Relaxed surfaces of Li2PrGe2 (I4/mmm)

Miller indices refer to the conventional cell with roughly a = 4.2 Å, c = 11.4 Å. A slab's termination, or an adsorbate's site, needn't be the most stable one. Unless it was free, the lattice is the bulk crystal's, which may come from another functional.

A (112) slab with N added as an adsorbate (6 Ge, 6 Li, 1 N and 3 Pr atoms), relaxed in RPBE with the first 9 atoms held:
16
Lattice="6.0005 0 0 0 6.4915 0 0 0 22.0409" pbc="T T F"
Ge 0 4.088 6.533
Li 1.426 1.943 7.056
Li 4.575 1.943 7.056
Pr 3 5.073 7.336
Ge 0 6.28 7.604
Ge 3 2.567 9.125
Li 1.48 0.472 9.77
Li 4.52 0.472 9.77
Pr 0 3.718 9.77
Ge 3.17 4.864 10.314
Ge 5.846 0.943 11.763
Pr 2.541 2.473 12.176
N 0.673 3.977 12.309
Li 1.603 5.586 12.302
Li 4.944 5.184 12.438
Ge 5.476 2.843 13.24

A (112) slab with N added as an adsorbate (6 Ge, 6 Li, 1 N and 3 Pr atoms), relaxed in RPBE with the first 9 atoms held:
16
Lattice="6.0005 0 0 0 6.4915 0 0 0 22.0409" pbc="T T F"
Ge 0 4.088 6.533
Li 1.426 1.943 7.056
Li 4.575 1.943 7.056
Pr 3 5.073 7.336
Ge 0 6.28 7.604
Ge 3 2.567 9.125
Li 1.48 0.472 9.77
Li 4.52 0.472 9.77
Pr 0 3.718 9.77
Ge 2.932 4.816 10.35
Ge 0.049 1.09 11.881
Pr 3.155 2.415 12.367
Li 1.505 5.496 12.539
Li 4.533 5.549 12.616
Ge 0.135 3.226 13.316
N 4.45 3.887 13.505

A (112) slab (6 Ge, 6 Li and 3 Pr atoms), relaxed in RPBE with the first 9 atoms held:
15
Lattice="6.0005 0 0 0 6.4915 0 0 0 22.0409" pbc="T T F"
Ge 0 4.088 6.533
Li 1.426 1.943 7.056
Li 4.575 1.943 7.056
Pr 3 5.073 7.336
Ge 0 6.28 7.604
Ge 3 2.567 9.125
Li 1.48 0.472 9.77
Li 4.52 0.472 9.77
Pr 0 3.718 9.77
Ge 3.001 4.87 10.424
Ge 5.997 1.149 11.934
Pr 2.997 2.354 12.206
Li 1.424 5.484 12.488
Li 4.571 5.488 12.492
Ge 5.992 3.339 13.012
